Relaxed structures: Fm-3m Ir(110) on Pnnm PtGe2(010)

5 cells of Ir(110) on 3 of PtGe2(010), with [1-11] along [101]; the film is strained by +1.4% and −3.5% in the plane and +0.5% along its normal. The learned potential PET-MAD placed the film on the substrate, for up to three pairs of terminations. DFT then relaxed up to 6 Å on each side of the interface, with the rest of the substrate held and the rest of the film rigid, and the same atoms of each slab alone.

The interface (Ge24Ir45Pt12), relaxed in r2SCAN+rVV10:
81
Lattice="2.9385 5.7588 0 -5.8771 5.7588 0 0 0 38.4" pbc="T T F"
Ge -2.936 4.778 7.56
Ge 0.002 4.778 7.56
Ge -2.936 10.537 7.56
Pt -1.467 2.918 8.43
Pt 1.472 2.918 8.43
Pt -1.467 8.677 8.43
Ge 0.007 0.987 9.116
Ge -2.932 6.746 9.116
Ge 0.007 6.746 9.116
Ge -1.464 3.84 10.699
Ge 1.474 3.84 10.699
Ge -1.464 9.598 10.699
Pt 0.002 0.007 11.453
Pt -2.936 5.766 11.453
Pt 0.002 5.766 11.453
Ge -1.465 1.896 12.264
Ge -4.404 7.654 12.264
Ge -1.465 7.655 12.264
Ge -2.943 10.557 13.749
Ge -2.899 4.814 13.784
Ge -0.025 4.811 13.768
Pt 1.467 2.912 14.522
Pt -1.443 8.698 14.523
Pt -1.456 2.858 14.595
Ge 0.019 0.949 15.331
Ge -2.913 6.745 15.374
Ge -0.016 6.732 15.359
Ge 1.424 4 16.746
Ge -1.474 9.796 16.769
Ge -1.377 3.861 16.947
Pt -2.87 5.764 17.732
Pt -0.023 5.847 17.673
Pt 2.897 5.789 17.656
Ge -4.371 7.805 18.163
Ge -1.383 7.846 18.263
Ge -1.561 2.18 18.858
Ir -1.219 4.603 20.037
Ir 0.5 1.107 20.143
Ir 1.169 5.651 20.12
Ir -2.959 7.963 20.136
Ir -0.603 9.18 20.155
Ir 0.841 3.418 21.432
Ir -0.913 6.84 21.445
Ir -2.674 10.286 21.415
Ir -1.504 2.261 21.48
Ir -3.262 5.697 21.451
Ir -1.207 4.55 22.777
Ir 1.143 5.714 22.797
Ir -5.314 6.854 22.792
Ir -2.969 8.007 22.818
Ir -0.618 9.151 22.815
Ir -1.497 2.243 24.189
Ir 0.851 3.403 24.161
Ir -3.267 5.706 24.163
Ir -0.911 6.848 24.171
Ir -2.677 10.312 24.161
Ir 0.556 1.096 25.534
Ir -1.207 4.551 25.534
Ir 1.144 5.703 25.534
Ir -2.97 8.006 25.534
Ir -0.619 9.158 25.534
Ir -1.5 2.247 26.858
Ir 0.851 3.399 26.858
Ir -3.263 5.702 26.858
Ir -0.912 6.854 26.858
Ir -2.675 10.309 26.858
Ir -1.204 4.549 28.238
Ir 1.147 5.701 28.238
Ir -5.318 6.853 28.238
Ir -2.967 8.005 28.238
Ir -0.616 9.156 28.238
Ir -1.494 2.246 29.638
Ir 0.857 3.398 29.638
Ir -3.257 5.701 29.638
Ir -0.906 6.853 29.638
Ir -2.669 10.308 29.638
Ir -1.2 4.548 30.849
Ir 1.15 5.7 30.849
Ir -5.314 6.852 30.849
Ir -2.964 8.004 30.849
Ir -0.613 9.155 30.849

The strained slab of Fm-3m Ir(110) alone (Ir45), relaxed in r2SCAN+rVV10:
45
Lattice="2.9385 5.7588 0 -5.8771 5.7588 0 0 0 24" pbc="T T F"
Ir -1.198 4.537 6.681
Ir 1.153 5.689 6.681
Ir -5.312 6.841 6.681
Ir -2.961 7.992 6.681
Ir -0.61 9.144 6.681
Ir -1.492 2.234 7.888
Ir 0.859 3.385 7.888
Ir -3.255 5.689 7.888
Ir -0.904 6.841 7.888
Ir -2.667 10.296 7.888
Ir -1.198 4.538 9.297
Ir 1.153 5.689 9.297
Ir -5.312 6.841 9.297
Ir -2.961 7.993 9.297
Ir -0.61 9.145 9.297
Ir -1.492 2.234 10.648
Ir 0.859 3.386 10.648
Ir -3.255 5.689 10.648
Ir -0.904 6.841 10.648
Ir -2.667 10.296 10.648
Ir -1.199 4.538 12.008
Ir 1.152 5.69 12.008
Ir -5.312 6.841 12.008
Ir -2.962 7.993 12.008
Ir -0.611 9.145 12.008
Ir -1.491 2.234 13.332
Ir 0.86 3.386 13.332
Ir -3.254 5.689 13.332
Ir -0.903 6.841 13.332
Ir -2.667 10.296 13.332
Ir -1.196 4.536 14.712
Ir 1.155 5.688 14.712
Ir -5.31 6.84 14.712
Ir -2.959 7.991 14.712
Ir -0.608 9.143 14.712
Ir -1.486 2.233 16.112
Ir 0.865 3.385 16.112
Ir -3.249 5.688 16.112
Ir -0.898 6.84 16.112
Ir -2.661 10.295 16.112
Ir -1.192 4.535 17.323
Ir 1.159 5.687 17.323
Ir -5.306 6.839 17.323
Ir -2.955 7.99 17.323
Ir -0.605 9.142 17.323
